Relaxed point defects in Ra4CuAsS3 (P63/mmc)

Each is one defect in a periodic cell, named by the atoms that it adds and removes. Nearby atoms may have rearranged, and its site needn't be the most stable one. Unless it was free, the lattice is the bulk crystal's, which may come from another functional.

One S vacancy (As14Cu14Ra56S41), relaxed in r2SCAN:
125
Lattice="-11.4338 3.9608 0 -9.1471 -7.9216 0 -2.2868 -3.9608 32.7981" pbc="T T T"
S -20.579 -3.961 0.005
S -16.009 -3.959 0.005
S -11.425 -3.963 0.003
S -6.861 -3.963 0.005
S -13.727 -0.006 0.003
S -9.149 0.009 0.003
S -4.574 0 0
Ra -9.164 -5.272 1.94
Ra -15.991 -1.31 1.94
Ra -9.147 2.621 1.94
Ra -13.722 -5.282 1.955
Ra -11.434 -1.32 1.957
Ra -6.858 -1.321 1.955
Ra -2.287 -1.318 1.955
S -11.424 -6.601 3.903
S -9.143 -2.651 3.901
S -13.732 -2.639 3.901
S -4.578 -2.65 3.903
S -11.426 1.329 3.901
S -6.866 1.329 3.903
Ra -9.166 -7.931 5.891
Ra -15.99 -3.973 5.891
Ra -11.434 -3.96 5.866
Ra -6.859 -3.94 5.891
Ra -13.72 0 5.866
Ra -9.148 -0.001 5.866
Ra -4.574 0 5.868
Cu -16.007 -6.608 8.206
Cu -11.44 -6.598 8.206
As -18.296 -5.287 8.191
As -13.716 -5.283 8.193
As -9.152 -5.276 8.191
Cu -18.294 -2.641 8.156
Cu -13.716 -2.638 8.201
Cu -9.152 -2.637 8.201
Cu -4.568 -2.636 8.206
As -16.001 -1.319 8.191
As -11.434 -1.32 8.199
As -6.861 -1.315 8.193
As -2.291 -1.323 8.194
Cu -11.435 1.315 8.201
Ra -9.144 -7.918 10.535
Ra -16.012 -3.96 10.535
Ra -11.434 -3.961 10.544
Ra -6.859 -3.965 10.535
Ra -13.72 0 10.544
Ra -9.147 0 10.544
Ra -4.574 0 10.545
S -16.008 -6.6 12.495
S -11.432 -6.602 12.494
S -6.86 -6.601 12.49
S -13.723 -2.642 12.493
S -9.145 -2.642 12.493
S -4.575 -2.642 12.495
S -11.434 1.323 12.493
Ra -18.294 -5.28 14.446
Ra -13.721 -5.281 14.446
Ra -9.146 -5.281 14.446
Ra -16.008 -1.321 14.446
Ra -11.434 -1.32 14.445
Ra -6.86 -1.32 14.446
Ra -2.287 -1.32 14.446
S -13.721 -7.922 16.401
S -9.147 -7.921 16.401
S -16.008 -3.961 16.401
S -11.433 -3.96 16.4
S -6.86 -3.961 16.401
S -13.72 -0.001 16.4
S -9.148 0 16.4
Ra -20.581 -6.601 18.352
Ra -16.008 -6.601 18.352
Ra -11.434 -6.601 18.352
Ra -6.86 -6.601 18.352
Ra -13.721 -2.641 18.352
Ra -9.147 -2.64 18.352
Ra -4.573 -2.641 18.352
S -11.434 -9.242 20.307
S -18.294 -5.281 20.308
S -13.721 -5.281 20.307
S -9.147 -5.281 20.308
S -16.007 -1.32 20.308
S -11.434 -1.32 20.307
S -6.86 -1.32 20.307
Ra -18.294 -7.922 22.257
Ra -13.721 -7.922 22.257
Ra -9.147 -7.922 22.257
Ra -16.007 -3.961 22.257
Ra -11.434 -3.961 22.257
Ra -6.86 -3.961 22.257
Ra -13.721 0 22.257
Cu -11.434 -9.242 24.599
As -20.581 -6.601 24.6
As -16.007 -6.602 24.6
As -11.434 -6.601 24.6
As -6.86 -6.602 24.6
Cu -18.294 -5.281 24.598
Cu -13.721 -5.281 24.599
Cu -9.147 -5.281 24.599
Cu -4.573 -5.281 24.598
As -13.721 -2.64 24.6
As -9.147 -2.64 24.6
As -4.573 -2.64 24.6
Cu -11.434 -1.32 24.599
Cu -6.86 -1.32 24.599
Ra -18.295 -7.922 26.935
Ra -13.72 -7.922 26.934
Ra -9.147 -7.922 26.935
Ra -16.008 -3.961 26.934
Ra -11.434 -3.96 26.934
Ra -6.86 -3.961 26.933
Ra -13.721 0 26.935
S -16.007 -9.242 28.892
S -11.434 -9.241 28.894
S -18.293 -5.282 28.894
S -13.721 -5.281 28.894
S -9.147 -5.281 28.892
S -4.574 -5.281 28.892
S -11.435 -1.321 28.894
Ra -13.721 -10.564 30.839
Ra -20.581 -6.601 30.841
Ra -16.006 -6.604 30.839
Ra -11.432 -6.599 30.839
Ra -6.861 -6.6 30.839
Ra -13.723 -2.64 30.839
Ra -9.145 -2.64 30.839
